Relaxed crystal structures

BeSnAs2 (I-42d), relaxed in r2SCAN:
{"group": "I-42d", "cell": {"a": 5.615, "c": 11.306}, "sites": [["Be", "4a", 0, 0, 0], ["Sn", "4b", 0, 0, 0.5], ["As", "8d", 0.1975, 0.25, 0.125]]}

BeGa2SnAs4 (I-42m), relaxed in r2SCAN:
{"group": "I-42m", "cell": {"a": 5.64, "c": 11.323}, "sites": [["Be", "2a", 0, 0, 0], ["Sn", "2b", 0, 0, 0.5], ["Ga", "4d", 0, 0.5, 0.25], ["As", "8i", 0.2238, 0.2238, 0.1243]]}

HgBeTe2 (I-42d), relaxed in r2SCAN:
{"group": "I-42d", "cell": {"a": 6.158, "c": 11.889}, "sites": [["Be", "4a", 0, 0, 0], ["Hg", "4b", 0, 0, 0.5], ["Te", "8d", 0.1984, 0.25, 0.125]]}

BeInGaSnAs4 (I-4), relaxed in r2SCAN:
{"group": "I-4", "cell": {"a": 5.751, "c": 11.536}, "sites": [["Be", "2a", 0, 0, 0], ["Sn", "2b", 0, 0, 0.5], ["Ga", "2c", 0, 0.5, 0.25], ["In", "2d", 0, 0.5, 0.75], ["As", "8g", 0.2117, 0.2371, 0.1195]]}

KBeSb (P63/mmc), relaxed in r2SCAN:
{"group": "P6_3/mmc", "cell": {"a": 4.216, "c": 10.786}, "sites": [["K", "2a", 0, 0, 0], ["Be", "2c", "1/3", "2/3", 0.25], ["Sb", "2d", "1/3", "2/3", 0.75]]}

BeZnSn2As4 (I-4), relaxed in r2SCAN:
{"group": "I-4", "cell": {"a": 5.732, "c": 11.56}, "sites": [["Be", "2a", 0, 0, 0], ["Sn", "2b", 0, 0, 0.5], ["Zn", "2c", 0, 0.5, 0.25], ["Sn", "2d", 0, 0.5, 0.75], ["As", "8g", 0.2119, 0.2364, 0.1198]]}

BeZnSnGeAs4 (I-4), relaxed in r2SCAN:
{"group": "I-4", "cell": {"a": 5.645, "c": 11.241}, "sites": [["Be", "2a", 0, 0, 0], ["Sn", "2b", 0, 0, 0.5], ["Zn", "2c", 0, 0.5, 0.25], ["Ge", "2d", 0, 0.5, 0.75], ["As", "8g", 0.2244, 0.2227, 0.1249]]}

Be2InGa3Sn2As8 (P-4), relaxed in r2SCAN:
{"group": "P-4", "cell": {"a": 5.701, "c": 11.419}, "sites": [["In", "1a", 0, 0, 0], ["Ga", "1b", 0, 0, 0.5], ["Ga", "1c", 0.5, 0.5, 0], ["Ga", "1d", 0.5, 0.5, 0.5], ["Be", "2g", 0, 0.5, 0.2554], ["Sn", "2g", 0, 0.5, 0.7469], ["As", "4h", 0.7118, 0.2345, 0.8671], ["As", "4h", 0.2238, 0.7269, 0.3765]]}

BeIn2SnAs2P2 (Fmm2), relaxed in r2SCAN:
{"group": "Fmm2", "cell": {"a": 8.14, "b": 8.082, "c": 11.644}, "sites": [["Be", "4a", 0, 0, 0], ["Sn", "4a", 0, 0, 0.5072], ["In", "8b", 0.25, 0.25, 0.2621], ["As", "8d", 0.2224, 0, 0.1214], ["P", "8c", 0, 0.228, 0.8932]]}

Be2InGa3Sn2As8 (P2), relaxed in r2SCAN:
{"group": "P2", "cell": {"a": 5.709, "b": 11.432, "c": 5.684, "beta": 90.02}, "sites": [["In", "1a", 0, 0, 0], ["Ga", "1d", 0.5, 0.0005, 0.5], ["Be", "1c", 0.5, 0.2561, 0], ["Sn", "1b", 0, 0.2534, 0.5], ["Be", "1a", 0, 0.4984, 0], ["Sn", "1d", 0.5, 0.4992, 0.5], ["Ga", "1c", 0.5, 0.7443, 0], ["Ga", "1b", 0, 0.7444, 0.5], ["As", "2e", 0.288, 0.1333, 0.2364], ["As", "2e", 0.7521, 0.3769, 0.2007], ["As", "2e", 0.2228, 0.6209, 0.2248], ["As", "2e", 0.2614, 0.8672, 0.7361]]}
